Relaxed crystal structures

La4CoO8 (Cmmm), relaxed in r2SCAN+U:
{"group": "Cmmm", "cell": {"a": 5.287, "b": 12.744, "c": 5.323}, "sites": [["La", "4i", 0, 0.3662, 0], ["La", "4j", 0, 0.1344, 0.5], ["Co", "2a", 0, 0, 0], ["O", "4i", 0, 0.1601, 0], ["O", "4j", 0, 0.3123, 0.5], ["O", "8o", 0.247, 0, 0.2375]]}

KCoO2 (I-42d), relaxed in r2SCAN+U:
{"group": "I-42d", "cell": {"a": 5.471, "c": 8.368}, "sites": [["K", "4b", 0, 0, 0.5], ["Co", "4a", 0, 0, 0], ["O", "8d", 0.1219, 0.25, 0.125]]}

Cs3Co4O8 (P-4), relaxed in r2SCAN+U:
{"group": "P-4", "cell": {"a": 5.855, "c": 8.271}, "sites": [["Cs", "1c", 0.5, 0.5, 0], ["Cs", "2g", 0, 0.5, 0.7144], ["Co", "1a", 0, 0, 0], ["Co", "1d", 0.5, 0.5, 0.5], ["Co", "2g", 0, 0.5, 0.2568], ["O", "4h", 0.0499, 0.2502, 0.1175], ["O", "4h", 0.5459, 0.7369, 0.6396]]}

CsCo2O4 (I-4), relaxed in r2SCAN+U:
{"group": "I-4", "cell": {"a": 5.713, "c": 8.413}, "sites": [["Cs", "2b", 0, 0, 0.5], ["Co", "2a", 0, 0, 0], ["Co", "2c", 0, 0.5, 0.25], ["O", "8g", 0.04, 0.2504, 0.1206]]}

Cs2Co2O5 (I213), relaxed in r2SCAN+U:
{"group": "I2_13", "cell": {"a": 8.971}, "sites": [["Cs", "8a", 0.9785, 0.9785, 0.9785], ["Co", "8a", 0.193, 0.193, 0.193], ["O", "8a", 0.3017, 0.3017, 0.3017], ["O", "12b", 0.2107, 0, 0.25]]}
